Relaxed point defects in Ti3GaN (Cmcm)

Each is one defect in a periodic cell, named by the atoms that it adds and removes. Nearby atoms may have rearranged, and its site needn't be the most stable one. Unless it was free, the lattice is the bulk crystal's, which may come from another functional.

One N vacancy (Ga12N11Ti36), relaxed in r2SCAN:
59
Lattice="-9.2743 0 0 0 -10.6009 0 4.6372 5.3005 8.2627" pbc="T T T"
N -7.733 -5.3 0
N -4.637 -5.3 0
N -1.541 -5.3 0
N -6.151 0 0
N -3.124 0 0
Ti -6.189 -6.635 0.341
Ti -3.085 -6.635 0.341
Ti 0 -6.643 0.334
Ti -7.659 -1.349 0.333
Ti -4.637 -1.334 0.339
Ti -1.615 -1.349 0.333
Ga 0 -2.644 2.039
Ti 0 0.417 2.048
Ga -7.74 -7.975 2.074
Ga -4.637 -7.983 2.071
Ga -1.535 -7.975 2.074
Ti -4.637 -4.877 2.067
Ti -7.738 -4.85 2.066
Ti -1.537 -4.85 2.066
Ga -6.175 -2.681 2.068
Ga -3.099 -2.681 2.068
Ti -6.205 0.431 2.061
Ti -3.069 0.431 2.061
Ti -6.18 -6.625 3.804
Ti -3.094 -6.625 3.804
Ti 0 -6.625 3.797
Ti -4.637 -1.332 3.792
Ti -1.55 -1.345 3.807
Ti 1.55 -1.345 3.807
N -4.637 -5.289 4.144
N -1.546 -5.295 4.134
N 1.546 -5.295 4.134
N -6.183 -0.005 4.129
N -3.091 -0.005 4.129
N 0 -0.011 4.119
Ti -6.187 -3.955 4.456
Ti -3.087 -3.955 4.456
Ti 0 -3.968 4.471
Ti -4.637 1.325 4.466
Ti -1.543 1.325 4.459
Ti 1.543 1.325 4.459
Ti -4.637 -5.718 6.214
Ti -1.568 -5.731 6.202
Ti 1.568 -5.731 6.202
Ga -4.637 -2.657 6.223
Ga -1.538 -2.619 6.195
Ga 1.538 -2.619 6.195
Ti -3.101 -0.451 6.196
Ti 3.101 -0.451 6.196
Ti 0 -0.423 6.195
Ga -3.103 2.675 6.189
Ga 0 2.683 6.191
Ga 3.103 2.675 6.189
Ti -3.022 -3.951 7.929
Ti 0 -3.967 7.924
Ti 3.022 -3.951 7.929
Ti -4.637 1.342 7.929
Ti -1.552 1.335 7.922
Ti 1.552 1.335 7.922
